Relaxed surfaces of In2NaSbN4 (Pmn21)

Miller indices refer to the conventional cell with roughly a = 7.2 Å, b = 6.1 Å, c = 5.7 Å. A slab's termination, or an adsorbate's site, needn't be the most stable one. Unless it was free, the lattice is the bulk crystal's, which may come from another functional.

A (210) slab (16 In, 32 N, 8 Na and 8 Sb atoms), relaxed in r2SCAN+rVV10 with the first 24 atoms held:
64
Lattice="5.6516 0 0 0 13.9793 0 0 0 27.1888" pbc="T T F"
N 3.5 2.542 11.435
N 3.304 5.807 11.536
In 5.643 2.453 11.643
Na 0.052 5.933 11.613
In 5.643 9.461 11.613
Sb 5.635 12.982 11.65
N 3.655 13.138 11.746
N 3.5 9.316 11.787
N 0.829 9.083 13.547
N 0.674 12.905 13.506
In 2.817 5.789 13.649
Sb 2.809 9.239 13.642
Na 2.878 2.309 13.679
In 2.817 12.76 13.679
N 0.478 2.435 13.756
N 0.674 5.7 13.857
N 3.5 7.619 14.551
In 5.643 0.559 14.729
N 3.304 10.884 14.652
Na 0.052 11.01 14.729
Sb 5.635 4.08 14.766
In 5.643 7.53 14.759
N 3.5 0.414 14.903
N 3.655 4.236 14.862
Na 2.902 6.11 7.332
Sb 2.471 13.054 7.289
N 0.544 6.253 7.521
N 0.706 9.578 7.659
In 2.193 2.612 7.755
In 2.778 9.695 7.854
N 3.581 11.587 8.216
N 3.01 0.715 8.407
Na 5.367 0.841 8.506
In 5.645 4.47 8.453
Sb 0.05 7.869 8.501
In 0.09 11.519 8.462
N 3.527 4.141 8.619
N 3.693 7.995 8.62
N 0.866 3.948 10.368
N 0.689 7.852 10.394
Sb 2.848 4.165 10.515
In 2.77 0.7 10.569
In 2.818 7.669 10.584
N 0.462 11.341 10.635
Na 2.904 11.268 10.583
N 0.621 0.623 10.697
N 0.714 4.009 16.622
N 0.845 0.275 16.682
Sb 2.849 0.465 16.799
In 2.812 10.913 16.797
In 2.866 3.881 16.909
Na 2.805 7.297 16.932
N 0.492 7.517 16.873
N 0.69 10.774 17.038
In 5.519 12.63 17.513
In 5.427 5.642 17.624
N 3.464 12.745 17.68
N 3.367 2.03 17.788
N 3.593 9.258 17.807
Sb 5.509 9.138 17.854
Na 0.061 2.174 17.995
N 3.483 5.453 18.177
N 1.136 5.914 19.977
N 1.528 6.028 20.991

A (110) slab (12 In, 24 N, 6 Na and 6 Sb atoms), relaxed in r2SCAN+rVV10:
48
Lattice="5.6516 0 0 0 9.4318 0 0 0 27.9226" pbc="T T F"
Na 2.868 2.154 7.195
N 0.545 2.254 7.487
N 3.492 0.038 7.899
In 5.522 0.383 8.092
N 0.656 5.344 8.676
Sb 0.025 3.463 8.929
In 2.718 5.372 8.927
N 3.671 3.535 9.087
N 0.834 8.615 9.532
Sb 2.816 8.774 9.58
N 3.504 6.942 10.027
In 5.638 6.771 10.147
N 0.688 2.843 10.716
In 2.825 2.561 10.84
N 3.308 0.49 11.158
Na 0.069 0.64 11.333
Na 2.886 5.997 12.123
N 0.479 6.066 12.153
In 0 3.963 12.397
N 3.503 3.767 12.509
In 2.827 9.245 13.145
N 0.69 9.093 13.347
Sb 5.646 7.271 13.673
N 3.67 7.4 13.83
N 0.844 2.959 14.093
Sb 2.82 3.089 14.25
N 3.516 1.267 14.576
In 0.002 1.114 14.777
N 0.677 6.593 15.414
In 2.826 6.397 15.526
N 3.305 4.294 15.77
Na 0.06 4.362 15.799
Na 2.895 0.288 16.59
N 0.482 0.437 16.765
In 5.65 7.799 17.083
N 3.514 7.516 17.207
In 2.813 3.589 17.775
N 0.679 3.418 17.896
Sb 5.642 1.586 18.343
N 3.66 1.744 18.39
N 0.845 6.825 18.835
In 5.544 4.988 18.996
Sb 2.851 6.897 18.994
N 3.482 5.015 19.247
In 2.697 0.545 19.831
N 0.667 0.89 20.023
N 3.371 8.106 20.436
Na 0.042 8.205 20.727

A (230) slab (24 In, 48 N, 12 Na and 12 Sb atoms), relaxed in r2SCAN+rVV10:
96
Lattice="5.6516 0 0 0 24.9639 0 0 0 27.0538" pbc="T T F"
Na 2.891 2.683 7.135
N 0.572 2.734 7.441
N 3.528 0.526 7.55
In 5.561 0.783 7.743
Na 2.868 12.103 8.941
N 0.896 24.295 8.925
Sb 0.037 3.7 9.048
Sb 2.893 24.375 9.016
N 0.661 5.605 9.083
N 3.686 3.763 9.228
N 3.491 9.889 9.156
N 3.516 22.532 9.229
In 2.722 5.595 9.325
N 0.562 12.122 9.278
In 5.524 10.168 9.387
In 5.531 22.591 9.54
N 0.837 8.682 10.53
Sb 2.815 8.839 10.641
N 0.706 2.805 10.71
N 3.508 6.96 10.679
N 3.302 0.378 10.776
In 2.84 2.459 10.751
In 5.639 6.748 10.777
Sb 0.012 12.991 10.937
Na 2.841 21.215 10.92
Na 0.103 0.543 11.003
N 0.641 14.888 11.05
N 3.658 13.034 11.075
N 3.476 19.037 11.121
N 0.525 21.323 11.152
In 2.705 14.865 11.278
In 5.495 19.325 11.323
N 3.285 9.632 12.442
Na 2.889 5.637 12.529
Na 0.059 9.741 12.526
N 0.832 17.925 12.515
N 3.51 3.37 12.633
In 0.014 3.585 12.571
N 0.457 5.716 12.631
In 2.812 11.73 12.604
N 0.668 12.041 12.584
In 2.854 24.267 12.573
N 3.492 16.168 12.683
Sb 2.814 18.05 12.656
In 5.626 15.988 12.776
N 0.7 24.1 12.782
Sb 5.651 22.259 12.877
N 3.671 22.322 12.995
N 0.845 2.272 14.059
Sb 2.825 2.335 14.176
N 3.526 0.494 14.272
In 2.8 8.606 14.278
Sb 5.639 6.544 14.398
N 0.666 8.426 14.371
In 5.637 12.864 14.45
N 3.282 18.878 14.423
N 0.684 21.224 14.42
In 0.028 0.327 14.481
N 3.658 6.669 14.539
N 3.494 12.553 14.469
Na 2.885 14.853 14.528
Na 0.063 18.957 14.525
In 2.84 21.009 14.483
N 0.459 14.962 14.612
In 2.669 5.269 15.73
In 5.531 9.729 15.776
N 3.35 3.271 15.902
N 0.65 5.557 15.933
N 3.467 9.706 16.004
N 0.832 11.56 15.979
Na 0.015 3.38 16.134
Sb 2.838 11.603 16.117
Na 2.929 24.051 16.051
In 2.813 17.846 16.277
N 3.532 21.789 16.344
In 0.014 22.135 16.303
N 0.477 24.216 16.278
Sb 5.641 15.755 16.413
N 0.682 17.634 16.375
N 3.662 15.912 16.524
In 2.706 2.003 17.514
In 2.698 14.427 17.667
In 5.548 18.999 17.729
N 0.69 2.062 17.825
N 3.387 12.472 17.775
N 0.86 20.831 17.826
N 0.666 14.705 17.897
Sb 0.067 0.219 18.037
N 3.486 18.989 17.971
Sb 2.863 20.894 18.006
N 3.722 0.299 18.128
Na 0.042 12.491 18.113
In 2.735 23.811 19.311
N 0.702 24.068 19.504
N 3.398 21.86 19.613
Na 0.066 21.911 19.919

A (120) slab (16 In, 32 N, 8 Na and 8 Sb atoms), relaxed in r2SCAN+rVV10:
64
Lattice="5.6516 0 0 0 15.7916 0 0 0 25.2433" pbc="T T F"
Sb 0.03 1.455 7.292
N 0.654 3.349 7.647
N 3.739 1.555 7.709
In 2.705 3.335 7.86
N 3.464 7.636 8.121
Na 2.879 9.9 8.083
In 5.499 7.896 8.4
N 0.553 9.848 8.409
Na 0.107 13.774 8.483
N 3.394 13.805 8.632
N 0.705 0.326 8.821
In 2.847 0.002 8.905
N 3.482 4.562 9.35
In 5.609 4.342 9.424
N 0.805 6.292 9.373
Sb 2.789 6.44 9.503
Sb 0.008 10.579 10.162
N 3.664 10.635 10.303
In 2.835 12.615 10.264
N 0.677 12.438 10.378
In 5.638 0.956 10.748
N 3.494 0.781 10.863
Na 2.867 3.018 11.076
N 0.452 3.054 11.108
N 3.274 7.071 11.344
Na 0.042 7.17 11.546
In 2.824 9.181 11.637
N 0.682 9.435 11.65
N 3.499 13.562 12.119
N 0.833 15.333 12.12
In 5.644 13.356 12.193
Sb 2.811 15.405 12.32
Sb 5.637 3.773 12.924
In 2.818 5.822 13.05
N 3.659 3.845 13.123
N 0.674 5.616 13.124
N 3.508 9.743 13.593
In 5.65 9.996 13.606
Na 2.868 12.008 13.697
N 0.448 12.107 13.9
N 3.278 0.332 14.135
Na 0.042 0.368 14.167
N 0.668 2.605 14.381
In 2.812 2.43 14.495
N 3.503 6.74 14.865
N 0.839 8.543 14.94
In 0.009 6.563 14.979
Sb 2.834 8.599 15.081
Sb 5.615 12.738 15.74
In 2.783 14.836 15.819
N 3.631 12.885 15.87
N 0.656 14.615 15.894
In 0.022 3.385 16.338
N 3.531 3.06 16.422
N 0.569 5.373 16.611
Na 2.933 5.403 16.76
N 3.379 9.329 16.834
In 2.674 11.282 16.843
N 0.638 11.542 17.123
Na 0.053 9.278 17.16
In 5.531 0.051 17.383
N 0.913 1.831 17.534
N 3.48 0.037 17.596
Sb 2.856 1.931 17.951
